Relaxed crystal structures

TiNb2O4 (R-3m), relaxed in r2SCAN+U:
{"group": "R-3m", "cell": {"a": 3.055, "c": 35.071}, "sites": [["Ti", "3a", 0, 0, 0], ["Nb", "6c", 0, 0, 0.2001], ["O", "6c", 0, 0, 0.307], ["O", "6c", 0, 0, 0.4372]]}

TiNb2O4 (P-1), relaxed in r2SCAN+U:
{"group": "P-1", "cell": {"a": 6.72, "b": 6.819, "c": 6.768, "alpha": 106.14, "beta": 106.37, "gamma": 109.77}, "sites": [["Ti", "1h", 0.5, 0.5, 0.5], ["Ti", "2i", 0.2071, 0.7336, 0.5629], ["Nb", "2i", 0.3193, 0.1193, 0.0174], ["Nb", "2i", 0.0265, 0.3126, 0.0867], ["Nb", "2i", 0.1205, 0.0417, 0.3221], ["O", "2i", 0.7001, 0.2101, 0.0947], ["O", "2i", 0.3828, 0.4551, 0.1816], ["O", "2i", 0.0806, 0.6986, 0.2327], ["O", "2i", 0.79, 0.948, 0.3271], ["O", "2i", 0.4675, 0.166, 0.3667], ["O", "2i", 0.1383, 0.3829, 0.4409]]}

TiNb2O4 (Pm), relaxed in r2SCAN+U:
{"group": "Pm", "cell": {"a": 6.701, "b": 4.133, "c": 15.265, "beta": 99.26}, "sites": [["Ti", "1b", 0.273, 0.5, 0.182], ["Ti", "1a", 0.5905, 0, 0.2112], ["Ti", "1b", 0.9291, 0.5, 0.2689], ["Ti", "1b", 0.0677, 0.5, 0.7083], ["Ti", "1a", 0.4244, 0, 0.7665], ["Nb", "1b", -0.0155, 0.5, -0.016], ["Nb", "1a", 0.2986, 0, 0.0196], ["Nb", "1a", 0.6788, 0, 0.9497], ["Nb", "1a", 0.9506, 0, 0.1101], ["Nb", "1a", 0.0219, 0, 0.8611], ["Nb", "1a", 0.5051, 0, 0.489], ["Nb", "1b", 0.8169, 0.5, 0.528], ["Nb", "1b", 0.1937, 0.5, 0.4517], ["Nb", "1b", 0.4703, 0.5, 0.6142], ["Nb", "1b", 0.545, 0.5, 0.3679], ["O", "1b", 0.3026, 0.5, 0.0414], ["O", "1a", 0.6299, 0, 0.0871], ["O", "1b", 0.9525, 0.5, 0.126], ["O", "1a", 0.2759, 0, 0.1616], ["O", "1b", 0.6043, 0.5, 0.2301], ["O", "1a", 0.8922, 0, 0.2458], ["O", "1b", 0.2266, 0.5, 0.3129], ["O", "1a", 0.5436, 0, 0.3498], ["O", "1b", 0.861, 0.5, 0.3949], ["O", "1a", 0.1932, 0, 0.4472], ["O", "1a", 0.8165, 0, 0.5276], ["O", "1b", 0.1472, 0.5, 0.581], ["O", "1a", 0.4642, 0, 0.6255], ["O", "1b", 0.7804, 0.5, 0.6593], ["O", "1a", 0.1155, 0, 0.7312], ["O", "1b", 0.3788, 0.5, 0.7441], ["O", "1a", 0.7106, 0, 0.8187], ["O", "1b", 0.0287, 0.5, 0.8496], ["O", "1a", 0.3482, 0, 0.8934], ["O", "1b", 0.676, 0.5, 0.9524]]}

TiNb2O4 (P1), relaxed in r2SCAN+U:
{"group": "P1", "cell": {"a": 6.706, "b": 6.685, "c": 6.821, "alpha": 72.51, "beta": 73.63, "gamma": 73.67}, "sites": [["Ti", "1a", 0.255, 0.255, 0.255], ["Ti", "1a", 0.6972, 0.7337, 0.7328], ["Ti", "1a", 0.1312, 0.6095, 0.4702], ["Nb", "1a", 0.2679, 0.8904, 0.0376], ["Nb", "1a", 0.0251, 0.2951, 0.8882], ["Nb", "1a", 0.8552, 0.0546, 0.2793], ["Nb", "1a", 0.6813, 0.1195, 0.9339], ["Nb", "1a", 0.9201, 0.7108, 0.1001], ["Nb", "1a", 0.0855, 0.9651, 0.7014], ["O", "1a", 0.6185, 0.8044, 0.0294], ["O", "1a", 0.0241, 0.6507, 0.7885], ["O", "1a", 0.7767, 0.0356, 0.6389], ["O", "1a", 0.3299, 0.2006, 0.95], ["O", "1a", 0.9451, 0.3462, 0.1941], ["O", "1a", 0.1739, 0.936, 0.359], ["O", "1a", 0.2323, 0.5747, 0.1547], ["O", "1a", 0.1433, 0.2803, 0.5684], ["O", "1a", 0.5525, 0.1598, 0.2442], ["O", "1a", 0.7197, 0.4284, 0.8261], ["O", "1a", 0.8252, 0.7336, 0.4131], ["O", "1a", 0.3865, 0.8419, 0.7406]]}

TiNb2O4 (P-1), relaxed in r2SCAN+U:
{"group": "P-1", "cell": {"a": 5.982, "b": 6.017, "c": 24.741, "alpha": 89.79, "beta": 93.78, "gamma": 120.25}, "sites": [["Ti", "2i", 0.0074, 0.2537, -0.0047], ["Ti", "2i", 0.773, 0.6282, 0.4052], ["Ti", "2i", 0.8028, 0.1459, 0.3978], ["Ti", "1f", 0.5, 0, 0.5], ["Ti", "1b", 0, 0, 0.5], ["Ti", "1g", 0, 0.5, 0.5], ["Nb", "2i", 0.7171, 0.107, 0.1013], ["Nb", "2i", 0.1852, 0.5688, 0.1054], ["Nb", "2i", 0.1852, 0.1134, 0.1054], ["Nb", "2i", 0.3979, 0.4457, 0.2008], ["Nb", "2i", 0.8948, 0.942, 0.2007], ["Nb", "2i", 0.895, 0.4469, 0.2007], ["Nb", "2i", 0.0749, 0.7831, 0.3002], ["Nb", "2i", 0.607, 0.3192, 0.2957], ["Nb", "2i", 0.6066, 0.7778, 0.2959], ["O", "2i", 0.3151, 0.9069, 0.0548], ["O", "2i", 0.3017, 0.4002, 0.0515], ["O", "2i", 0.8589, 0.9413, 0.0504], ["O", "2i", 0.859, 0.416, 0.0503], ["O", "2i", 0.0436, 0.7695, 0.1514], ["O", "2i", 0.5454, 0.2662, 0.1514], ["O", "2i", 0.5453, 0.7746, 0.1514], ["O", "2i", 0.7497, 0.121, 0.2498], ["O", "2i", 0.2451, 0.6203, 0.2502], ["O", "2i", 0.2453, 0.1169, 0.2502], ["O", "2i", 0.4785, 0.9836, 0.3466], ["O", "2i", 0.4864, 0.4875, 0.3496], ["O", "2i", 0.9304, 0.9463, 0.3509], ["O", "2i", 0.9318, 0.4748, 0.3511], ["O", "2i", 0.097, 0.2975, 0.454], ["O", "2i", 0.1203, 0.818, 0.4539], ["O", "2i", 0.659, 0.3058, 0.4523], ["O", "2i", 0.6769, 0.8467, 0.4529]]}

Ti2Nb6O11 (C2/m), relaxed in r2SCAN+U:
{"group": "C2/m", "cell": {"a": 10.443, "b": 6.089, "c": 8.968, "beta": 124.36}, "sites": [["Ti", "4i", 0.2364, 0, 0.4844], ["Nb", "4i", 0.4267, 0, 0.1666], ["Nb", "8j", 0.1515, 0.2725, 0.1477], ["O", "2a", 0, 0, 0], ["O", "4e", 0.25, 0.25, 0], ["O", "4i", 0.1946, 0, 0.6747], ["O", "4i", 0.3023, 0, 0.3153], ["O", "8j", 0.0912, 0.266, 0.3342]]}

TiNb2O4 (P1), relaxed in r2SCAN+U:
{"group": "P1", "cell": {"a": 8.008, "b": 8.017, "c": 14.596, "alpha": 89.93, "beta": 89.98, "gamma": 60.06}, "sites": [["Ti", "1a", 0, 0, 0], ["Ti", "1a", 0.0004, 0.0035, 0.5446], ["Ti", "1a", 0.1562, 0.2878, 0.0281], ["Ti", "1a", 0.2923, 0.5629, 0.0322], ["Ti", "1a", 0.3322, 0.3417, 0.3338], ["Ti", "1a", 0.3338, 0.3367, 0.8631], ["Ti", "1a", 0.5664, 0.1494, 0.0257], ["Ti", "1a", 0.6677, 0.6708, 0.66], ["Ti", "1a", 0.6725, 0.6683, 0.2159], ["Nb", "1a", 0.0247, 0.788, 0.3523], ["Nb", "1a", 0.1201, 0.5338, 0.6794], ["Nb", "1a", 0.1369, 0.3193, 0.5258], ["Nb", "1a", 0.1929, 0.028, 0.3514], ["Nb", "1a", 0.22, 0.8133, 0.2012], ["Nb", "1a", 0.3146, 0.5517, 0.5262], ["Nb", "1a", 0.3492, 0.123, 0.6789], ["Nb", "1a", 0.4542, 0.8481, 0.0135], ["Nb", "1a", 0.4856, 0.6382, 0.8563], ["Nb", "1a", 0.5309, 0.3544, 0.6788], ["Nb", "1a", 0.5476, 0.1423, 0.5262], ["Nb", "1a", 0.6366, 0.8831, 0.8562], ["Nb", "1a", 0.7051, 0.4552, 0.0136], ["Nb", "1a", 0.7841, 0.1938, 0.3515], ["Nb", "1a", 0.811, 0.9768, 0.2], ["Nb", "1a", 0.8508, 0.7035, 0.0128], ["Nb", "1a", 0.8818, 0.4859, 0.8555], ["Nb", "1a", 0.9742, 0.2199, 0.2006], ["O", "1a", 0.0418, 0.7812, 0.0974], ["O", "1a", 0.0846, 0.765, 0.6043], ["O", "1a", 0.0984, 0.5193, 0.9349], ["O", "1a", 0.1237, 0.5237, 0.4358], ["O", "1a", 0.1443, 0.3174, 0.7715], ["O", "1a", 0.1545, 0.088, 0.604], ["O", "1a", 0.166, 0.254, 0.2707], ["O", "1a", 0.1797, 0.0372, 0.0953], ["O", "1a", 0.2058, 0.8262, 0.4474], ["O", "1a", 0.251, 0.7975, 0.9431], ["O", "1a", 0.2515, 0.5841, 0.2721], ["O", "1a", 0.3161, 0.5435, 0.772], ["O", "1a", 0.3557, 0.135, 0.433], ["O", "1a", 0.3868, 0.0942, 0.9358], ["O", "1a", 0.4202, 0.8361, 0.2747], ["O", "1a", 0.459, 0.8437, 0.7632], ["O", "1a", 0.4878, 0.6347, 0.1112], ["O", "1a", 0.5138, 0.5856, 0.6038], ["O", "1a", 0.5171, 0.3601, 0.4344], ["O", "1a", 0.5193, 0.3909, 0.9387], ["O", "1a", 0.5356, 0.1526, 0.7743], ["O", "1a", 0.5817, 0.909, 0.6036], ["O", "1a", 0.5865, 0.1639, 0.2727], ["O", "1a", 0.6317, 0.9013, 0.1061], ["O", "1a", 0.702, 0.4606, 0.7632], ["O", "1a", 0.7443, 0.4208, 0.272], ["O", "1a", 0.7615, 0.1578, 0.6043], ["O", "1a", 0.7827, 0.1839, 0.0974], ["O", "1a", 0.8059, 0.9584, 0.9398], ["O", "1a", 0.8224, 0.9748, 0.4472], ["O", "1a", 0.8359, 0.7464, 0.272], ["O", "1a", 0.8414, 0.7044, 0.7624], ["O", "1a", 0.8996, 0.4772, 0.1062], ["O", "1a", 0.9049, 0.5171, 0.6034], ["O", "1a", 0.9533, 0.2512, 0.9426], ["O", "1a", 0.9722, 0.2091, 0.4474]]}

TiNb2O4 (P-1), relaxed in r2SCAN+U:
{"group": "P-1", "cell": {"a": 4.081, "b": 5.982, "c": 27.651, "alpha": 83.87, "beta": 89.99, "gamma": 89.93}, "sites": [["Ti", "2i", 0.0019, 0.8979, 0.2273], ["Ti", "2i", 0.0107, 0.6104, 0.7717], ["Ti", "2i", 0.49, 0.1699, 0.1608], ["Ti", "2i", 0.4967, 0.3361, 0.8373], ["Nb", "1a", 0, 0, 0], ["Nb", "1f", 0.5, 0, 0.5], ["Nb", "2i", 0.0002, 0.1829, 0.6622], ["Nb", "2i", 0.0001, 0.2735, 0.4451], ["Nb", "2i", 0.0002, 0.7802, 0.4453], ["Nb", "2i", 0.0007, 0.3461, 0.3364], ["Nb", "2i", 0.4998, 0.2166, 0.054], ["Nb", "2i", 0.4998, 0.2601, 0.9481], ["Nb", "2i", 0.4999, 0.446, 0.6114], ["O", "1e", 0.5, 0.5, 0], ["O", "1g", 0, 0.5, 0.5], ["O", "2i", 0.0001, 0.0544, 0.3909], ["O", "2i", 0.0001, 0.7305, 0.0537], ["O", "2i", 0.0002, 0.779, 0.9461], ["O", "2i", 0.0009, 0.61, 0.2812], ["O", "2i", 0.0016, 0.8972, 0.721], ["O", "2i", 0.0035, 0.6712, 0.1784], ["O", "2i", 0.0036, 0.8289, 0.8259], ["O", "2i", 0.4963, 0.387, 0.215], ["O", "2i", 0.4978, 0.1084, 0.7885], ["O", "2i", 0.4995, 0.0512, 0.8909], ["O", "2i", 0.4999, 0.2274, 0.5534], ["O", "2i", 0.5, 0.2787, 0.4463], ["O", "2i", 0.5, 0.4569, 0.1115], ["O", "2i", 0.4996, 0.6688, 0.6621], ["O", "2i", 0.4997, 0.8284, 0.3383]]}

TiNb2O4 (P1), relaxed in r2SCAN+U:
{"group": "P1", "cell": {"a": 6.009, "b": 6.033, "c": 24.324, "alpha": 89.98, "beta": 86.69, "gamma": 120.28}, "sites": [["Ti", "1a", 0, 0.01, 0.004], ["Ti", "1a", 0.9767, 0.5001, 0.0129], ["Ti", "1a", 0.1435, 0.5737, 0.5221], ["Ti", "1a", 0.1479, 0.0863, 0.5088], ["Ti", "1a", 0.1141, 0.0729, 0.6247], ["Ti", "1a", 0.6289, 0.5689, 0.5944], ["Ti", "1a", 0.6095, 0.0573, 0.6079], ["Ti", "1a", 0.0927, 0.5623, 0.6948], ["Ti", "1a", 0.5911, 0.5511, 0.7089], ["Nb", "1a", 0.636, 0.8289, 0.1114], ["Nb", "1a", 0.1029, 0.2919, 0.1159], ["Nb", "1a", 0.1031, 0.833, 0.116], ["Nb", "1a", 0.237, 0.1289, 0.2101], ["Nb", "1a", 0.7535, 0.6486, 0.209], ["Nb", "1a", 0.7539, 0.1265, 0.209], ["Nb", "1a", 0.8945, 0.4577, 0.3138], ["Nb", "1a", 0.3772, 0.9374, 0.3149], ["Nb", "1a", 0.3775, 0.4598, 0.3148], ["Nb", "1a", 0.4953, 0.7579, 0.4123], ["Nb", "1a", 0.0282, 0.2949, 0.4077], ["Nb", "1a", 0.0287, 0.7518, 0.4082], ["Nb", "1a", 0.7531, 0.3816, 0.8086], ["Nb", "1a", 0.2192, 0.8503, 0.8057], ["Nb", "1a", 0.2116, 0.3858, 0.8096], ["Nb", "1a", 0.3403, 0.6812, 0.905], ["Nb", "1a", 0.8733, 0.2178, 0.9019], ["Nb", "1a", 0.8777, 0.6788, 0.9007], ["O", "1a", 0.2633, 0.643, 0.065], ["O", "1a", 0.2547, 0.1385, 0.0614], ["O", "1a", 0.8155, 0.6822, 0.0597], ["O", "1a", 0.8161, 0.155, 0.0595], ["O", "1a", 0.9265, 0.474, 0.1619], ["O", "1a", 0.4323, 0.9748, 0.1617], ["O", "1a", 0.4324, 0.4789, 0.1616], ["O", "1a", 0.5655, 0.7931, 0.2619], ["O", "1a", 0.0656, 0.2931, 0.2619], ["O", "1a", 0.0655, 0.7932, 0.2619], ["O", "1a", 0.2042, 0.1117, 0.362], ["O", "1a", 0.6993, 0.6115, 0.3623], ["O", "1a", 0.6988, 0.1076, 0.3622], ["O", "1a", 0.8669, 0.9429, 0.458], ["O", "1a", 0.8842, 0.4498, 0.4639], ["O", "1a", 0.3175, 0.9044, 0.4643], ["O", "1a", 0.3185, 0.4305, 0.4636], ["O", "1a", 0.4311, 0.2262, 0.5657], ["O", "1a", 0.4596, 0.7213, 0.5617], ["O", "1a", 0.9603, 0.2165, 0.5652], ["O", "1a", 0.9685, 0.7627, 0.5613], ["O", "1a", 0.7422, 0.8456, 0.6508], ["O", "1a", 0.7576, 0.4077, 0.6509], ["O", "1a", 0.2788, 0.8854, 0.6552], ["O", "1a", 0.2945, 0.399, 0.6565], ["O", "1a", 0.4217, 0.2445, 0.7586], ["O", "1a", 0.3948, 0.7005, 0.7544], ["O", "1a", 0.9375, 0.2683, 0.7534], ["O", "1a", 0.9166, 0.7016, 0.7537], ["O", "1a", 0.0529, 0.0349, 0.855], ["O", "1a", 0.5473, 0.5395, 0.8558], ["O", "1a", 0.5425, 0.0295, 0.8555], ["O", "1a", 0.7154, 0.8653, 0.9529], ["O", "1a", 0.7239, 0.3739, 0.9559], ["O", "1a", 0.1633, 0.8291, 0.9573], ["O", "1a", 0.1618, 0.3568, 0.9577]]}

Ti2Nb6O11 (C2/m), relaxed in r2SCAN+U:
{"group": "C2/m", "cell": {"a": 10.274, "b": 6.064, "c": 7.374, "beta": 100.9}, "sites": [["Ti", "4i", 0.2382, 0, 0.4714], ["Nb", "4i", 0.3245, 0, 0.8562], ["Nb", "8j", 0.0508, 0.2686, 0.8317], ["O", "2a", 0, 0, 0], ["O", "4e", 0.25, 0.25, 0], ["O", "4i", 0.1322, 0, 0.672], ["O", "4i", 0.3792, 0, 0.3255], ["O", "8j", 0.1374, 0.2611, 0.3324]]}

TiNb2O4 (P1), relaxed in r2SCAN+U:
{"group": "P1", "cell": {"a": 5.952, "b": 5.977, "c": 24.078, "alpha": 90.85, "beta": 85.76, "gamma": 119.63}, "sites": [["Ti", "1a", 0.997, 0.999, 0.009], ["Ti", "1a", 0.4914, 0.5138, 0.9921], ["Ti", "1a", 0.8031, 0.9195, 0.4991], ["Ti", "1a", 0.8025, 0.4295, 0.5163], ["Ti", "1a", 0.7644, 0.9033, 0.6171], ["Ti", "1a", 0.2809, 0.9244, 0.5888], ["Ti", "1a", 0.2614, 0.415, 0.6021], ["Ti", "1a", 0.236, 0.9016, 0.7071], ["Ti", "1a", 0.7356, 0.3972, 0.6882], ["Nb", "1a", 0.9443, 0.4714, 0.1015], ["Nb", "1a", 0.4817, 0.0094, 0.1014], ["Nb", "1a", 0.4784, 0.4716, 0.1081], ["Nb", "1a", 0.278, 0.1388, 0.201], ["Nb", "1a", 0.7657, 0.6265, 0.2011], ["Nb", "1a", 0.7614, 0.1443, 0.1999], ["Nb", "1a", 0.5482, 0.7824, 0.3082], ["Nb", "1a", 0.0714, 0.3008, 0.3069], ["Nb", "1a", 0.0704, 0.787, 0.3069], ["Nb", "1a", 0.8841, 0.455, 0.4003], ["Nb", "1a", 0.3455, 0.9191, 0.4062], ["Nb", "1a", 0.3454, 0.4537, 0.4065], ["Nb", "1a", 0.1918, 0.3713, 0.7987], ["Nb", "1a", 0.7248, 0.9044, 0.7989], ["Nb", "1a", 0.7271, 0.3667, 0.8055], ["Nb", "1a", 0.5415, 0.0419, 0.9003], ["Nb", "1a", 0.0061, 0.5057, 0.9004], ["Nb", "1a", 0.0059, 0.0452, 0.893], ["O", "1a", 0.3317, 0.6445, 0.0536], ["O", "1a", 0.3265, 0.173, 0.0513], ["O", "1a", 0.8048, 0.6505, 0.0513], ["O", "1a", 0.8232, 0.1532, 0.0545], ["O", "1a", 0.6159, 0.8114, 0.1535], ["O", "1a", 0.1165, 0.3117, 0.1534], ["O", "1a", 0.1203, 0.8088, 0.1516], ["O", "1a", 0.9166, 0.4633, 0.254], ["O", "1a", 0.4164, 0.9633, 0.2541], ["O", "1a", 0.4167, 0.4633, 0.2541], ["O", "1a", 0.2138, 0.1179, 0.3563], ["O", "1a", 0.7083, 0.6145, 0.3547], ["O", "1a", 0.7083, 0.1159, 0.3546], ["O", "1a", 0.5352, 0.285, 0.4551], ["O", "1a", 0.5149, 0.7737, 0.4532], ["O", "1a", -0.0012, 0.2758, 0.4572], ["O", "1a", -0.0026, 0.7574, 0.4566], ["O", "1a", 0.1156, 0.5993, 0.5552], ["O", "1a", 0.0867, 0.0685, 0.5586], ["O", "1a", 0.6125, 0.6023, 0.5578], ["O", "1a", 0.6222, 0.0678, 0.5544], ["O", "1a", 0.4044, 0.2102, 0.6458], ["O", "1a", 0.3923, 0.7616, 0.6458], ["O", "1a", 0.9276, 0.2572, 0.6485], ["O", "1a", 0.9453, 0.7593, 0.6504], ["O", "1a", 0.0531, 0.5498, 0.7495], ["O", "1a", 0.0665, 0.0531, 0.7513], ["O", "1a", 0.5815, 0.537, 0.7492], ["O", "1a", 0.5712, 0.0669, 0.7487], ["O", "1a", 0.3664, 0.2058, 0.8495], ["O", "1a", 0.366, 0.706, 0.8497], ["O", "1a", 0.8658, 0.7056, 0.8495], ["O", "1a", 0.6806, 0.8631, 0.9504], ["O", "1a", 0.6643, 0.3599, 0.9481], ["O", "1a", 0.1521, 0.8723, 0.9488], ["O", "1a", 0.161, 0.3424, 0.9503]]}

Al2Nb6O11 (C2/m), no spin, relaxed in r2SCAN+U:
{"group": "C2/m", "cell": {"a": 10.478, "b": 5.987, "c": 8.796, "beta": 125.19}, "sites": [["Al", "4i", 0.2281, 0, 0.4815], ["Nb", "4i", 0.4287, 0, 0.1731], ["Nb", "8j", 0.1538, 0.272, 0.1512], ["O", "2a", 0, 0, 0], ["O", "4e", 0.25, 0.25, 0], ["O", "4i", 0.1909, 0, 0.663], ["O", "4i", 0.2982, 0, 0.3252], ["O", "8j", 0.1065, 0.2652, 0.3515]]}

Al2Nb6O11 (P-3m1), no spin, relaxed in r2SCAN+U:
{"group": "P-3m1", "cell": {"a": 6.021, "c": 7.081}, "sites": [["Al", "2d", "1/3", "2/3", 0.4116], ["Nb", "6i", 0.1532, 0.8468, 0.8362], ["O", "2d", "1/3", "2/3", 0.6612], ["O", "3e", 0.5, 0, 0], ["O", "6i", 0.174, 0.826, 0.3245]]}

TiNb2O4 (P-1), relaxed in r2SCAN+U:
{"group": "P-1", "cell": {"a": 5.112, "b": 7.999, "c": 8.917, "alpha": 101.22, "beta": 105.64, "gamma": 95.5}, "sites": [["Ti", "2i", 0.0147, 0.4914, 0.3195], ["Ti", "2i", 0.3736, 0.2248, 0.5204], ["Nb", "2i", 0.0028, 0.1682, 0.7902], ["Nb", "2i", 0.0112, 0.1552, 0.1041], ["Nb", "2i", 0.4676, 0.3204, 0.0444], ["Nb", "2i", 0.4722, 0.9966, 0.8386], ["O", "2i", 0.2024, 0.4146, 0.5178], ["O", "2i", 0.2367, 0.4186, 0.8526], ["O", "2i", 0.2397, 0.4078, 0.1976], ["O", "2i", 0.2637, 0.0791, 0.3133], ["O", "2i", 0.2514, 0.0976, 0.6419], ["O", "2i", 0.2441, 0.7356, 0.7575], ["O", "2i", 0.2529, 0.7222, 0.3985], ["O", "2i", 0.2643, 0.7495, 0.0846]]}

TiNb2O4 (P-1), relaxed in r2SCAN:
{"group": "P-1", "cell": {"a": 5.112, "b": 7.99, "c": 8.911, "alpha": 101.25, "beta": 105.7, "gamma": 95.45}, "sites": [["Ti", "2i", 0.0152, 0.4912, 0.3195], ["Ti", "2i", 0.3732, 0.225, 0.5204], ["Nb", "2i", 0.0022, 0.1688, 0.7897], ["Nb", "2i", 0.0112, 0.1554, 0.1042], ["Nb", "2i", 0.4679, 0.3206, 0.0448], ["Nb", "2i", 0.4719, 0.9966, 0.8383], ["O", "2i", 0.2027, 0.4144, 0.5179], ["O", "2i", 0.237, 0.419, 0.8531], ["O", "2i", 0.2397, 0.4082, 0.1974], ["O", "2i", 0.2637, 0.0788, 0.3133], ["O", "2i", 0.2509, 0.098, 0.6418], ["O", "2i", 0.2439, 0.7361, 0.7572], ["O", "2i", 0.2537, 0.7223, 0.3989], ["O", "2i", 0.2643, 0.7492, 0.0846]]}
